Relaxed point defects in Sr2PtTiO6 (I4/m)

Each is one defect in a periodic cell, named by the atoms that it adds and removes. Nearby atoms may have rearranged, and its site needn't be the most stable one. Unless it was free, the lattice is the bulk crystal's, which may come from another functional.

One interstitial Zn atom (O36Pt6Sr12Ti6Zn, charge +2), loosely relaxed in r2SCAN:
61
Lattice="8.2927 -2.7642 -3.9562 2.7642 8.2927 -3.9562 8.2927 2.7642 3.9562" pbc="T T T"
Pt 11.049 5.501 -7.875
O 10.97 5.445 -5.894
Sr 8.251 5.477 -5.899
Sr 13.786 5.561 -5.902
O 12.524 6.797 -4.064
O 7.188 1.113 -4.03
Pt 13.793 2.756 -3.966
O 6.691 3.978 -3.985
Ti 10.978 5.516 -4.001
O 7.062 6.719 -3.997
O 9.855 7.076 -4.022
O 15.404 7.069 -3.974
Ti 11.126 0.012 -3.89
O 9.905 1.537 -3.945
Pt 8.316 2.775 -3.916
O 12.206 3.997 -3.935
O 9.462 4.385 -3.871
Ti 5.534 5.567 -3.885
O 4.327 7.053 -3.881
Pt 8.289 8.293 -3.943
O 9.58 -1.266 -3.822
O 14.92 4.419 -3.847
Sr 8.324 -0.029 -1.984
O 5.542 0.099 -1.982
O 11.136 0.082 -1.993
Sr 13.853 0.051 -1.99
O 13.806 2.742 -1.965
Sr 5.522 2.768 -1.995
Zn 15.199 4.156 -1.958
Sr 2.758 5.483 -1.98
O 5.563 5.53 -1.997
O 10.968 5.626 -1.995
O 16.603 5.557 -1.963
Sr 13.393 5.949 -1.963
Sr 11.022 8.359 -2.039
O 13.747 8.366 -1.959
O 2.838 2.669 -1.932
O 8.25 2.763 -1.931
Sr 11.058 2.809 -1.949
Sr 8.294 5.523 -1.934
O 8.271 8.19 -1.947
O 4.354 3.909 -0.06
O 12.673 4.319 -0.069
Ti 8.34 8.347 -0.077
Pt 11.058 0.026 -0.013
O 9.488 1.241 -0.047
O 14.997 1.223 0.042
Ti 8.281 2.726 -0.043
O 9.854 3.922 0.047
Pt 11.052 5.528 0.014
O 12.25 7.135 -0.021
O 9.816 9.466 -0.029
O 3.959 1.217 0.09
O 6.752 1.572 0.068
O 12.295 1.587 0.052
Ti 13.765 2.71 0.104
O 7.122 4.312 0.055
O 9.429 6.734 0.098
O 8.363 2.692 1.985
Sr 8.699 5.109 1.989
Sr 11.082 2.699 2.062

One interstitial Zn atom (O36Pt6Sr12Ti6Zn), loosely relaxed in r2SCAN:
61
Lattice="8.2927 -2.7642 -3.9562 2.7642 8.2927 -3.9562 8.2927 2.7642 3.9562" pbc="T T T"
O 11.082 5.496 -5.892
Sr 8.358 5.62 -5.809
O 9.593 4.251 -4.06
O 9.85 1.467 -4.001
Pt 8.308 2.718 -3.987
O 14.911 5.154 -4.02
Ti 11.177 5.51 -3.965
Ti 16.579 5.915 -3.997
O 12.637 6.726 -3.968
O 4.341 7.017 -3.999
O 15.706 7.547 -3.952
O 7.032 1.19 -3.873
Pt 13.761 2.691 -3.937
O 6.769 4.007 -3.924
O 12.238 3.965 -3.932
Ti 5.508 5.5 -3.908
O 7.094 6.689 -3.851
O 9.867 7.017 -3.936
Pt 2.791 8.261 -3.918
Pt 8.296 8.292 -3.927
O 9.519 -1.242 -3.739
Sr 8.447 5.327 -2.285
Sr 5.584 2.712 -2.055
Sr 5.433 8.255 -2.067
O 5.485 -0.068 -1.972
O 11.166 0.108 -1.981
O 2.531 2.528 -1.969
O 8.357 2.705 -1.972
Sr 11.056 2.734 -2.023
O 5.486 5.505 -2.002
O 11.076 5.508 -2.015
O 16.56 5.482 -2.035
Sr 8.272 -0.008 -1.893
O 13.822 2.718 -1.912
Sr 2.749 5.44 -1.933
Sr 13.795 5.545 -1.897
Sr 11.06 8.228 -1.943
O 13.86 8.252 -1.926
O 8.424 8.471 -1.942
Sr 16.656 2.602 -1.551
O 4.24 3.632 -0.263
O 6.742 1.603 -0.075
O 9.857 3.849 -0.084
O 9.39 6.681 -0.07
Pt 11.111 0.04 0.019
O 3.859 1.064 0.036
O 15.052 1.248 0.044
O 12.178 1.702 0.021
Ti 2.793 2.681 0.028
Ti 8.342 2.71 0.006
Ti 13.784 2.731 0.012
O 7.17 4.306 -0.009
O 12.646 4.315 0.023
Pt 11.01 5.458 0.006
O 12.256 7.048 0.04
O 9.423 1.124 0.056
Zn 7.574 6.311 0.068
O 9.978 9.432 0.054
Sr 5.58 2.869 1.823
Sr 11.055 2.719 1.995
O 8.302 2.761 1.969

One interstitial Zn atom (O36Pt6Sr12Ti6Zn, charge +1, atomic moments summing to 1 μB), loosely relaxed in r2SCAN:
61
Lattice="8.2927 -2.7642 -3.9562 2.7642 8.2927 -3.9562 8.2927 2.7642 3.9562" pbc="T T T"
Pt 11.074 5.511 -7.88
Sr 11.007 2.708 -5.913
Sr 8.313 5.625 -5.936
O 11.084 5.562 -5.901
O 9.55 4.289 -4.163
Pt 8.302 2.74 -3.977
Pt 13.712 2.766 -3.958
O 12.145 3.934 -3.973
O 6.765 4.026 -3.961
O 14.952 4.612 -3.987
Ti 11.148 5.523 -3.99
Ti 16.56 5.757 -3.975
O 7.052 6.745 -4.003
O 12.65 6.685 -3.962
O 4.323 7.029 -3.974
O 9.846 1.475 -3.942
Ti 5.479 5.518 -3.947
O 9.863 7.031 -3.913
O 15.497 7.255 -3.919
O 9.584 -1.257 -3.765
O 7.032 1.209 -3.819
Sr 8.389 5.418 -2.464
Sr 5.519 8.287 -2.051
O 5.549 -0.038 -1.975
O 11.155 0.054 -1.975
Sr 5.58 2.763 -2.002
O 8.343 2.797 -1.961
Sr 11.041 2.754 -1.978
O 16.564 5.395 -2.033
O 5.526 5.539 -2.024
O 11.073 5.457 -2.02
Sr 8.279 -0.01 -1.904
O 2.641 2.706 -1.947
O 13.798 2.794 -1.915
Sr 13.824 5.531 -1.918
Sr 11.042 8.251 -1.941
O 13.78 8.259 -1.945
O 8.287 8.385 -1.937
Sr 16.661 2.66 -1.439
O 4.31 3.8 -0.075
O 9.533 6.778 -0.117
Pt 5.538 0.015 0.013
Pt 11.067 0.017 0.019
O 3.934 1.169 -0.017
O 9.453 1.181 0.016
O 15.042 1.258 0.008
O 6.764 1.609 -0.014
Ti 2.834 2.735 0.044
Ti 8.346 2.707 0.023
Ti 13.773 2.775 0.023
O 9.808 3.944 -0.002
O 7.077 4.306 0.016
Pt 11.057 5.489 0.002
Zn 7.918 5.941 0.038
O 12.287 7.061 0.015
O 9.85 9.483 0.032
O 12.24 1.623 0.05
O 12.635 4.301 0.067
Sr 5.577 2.844 1.937
O 8.304 2.762 1.968
Sr 11.068 2.756 2.015
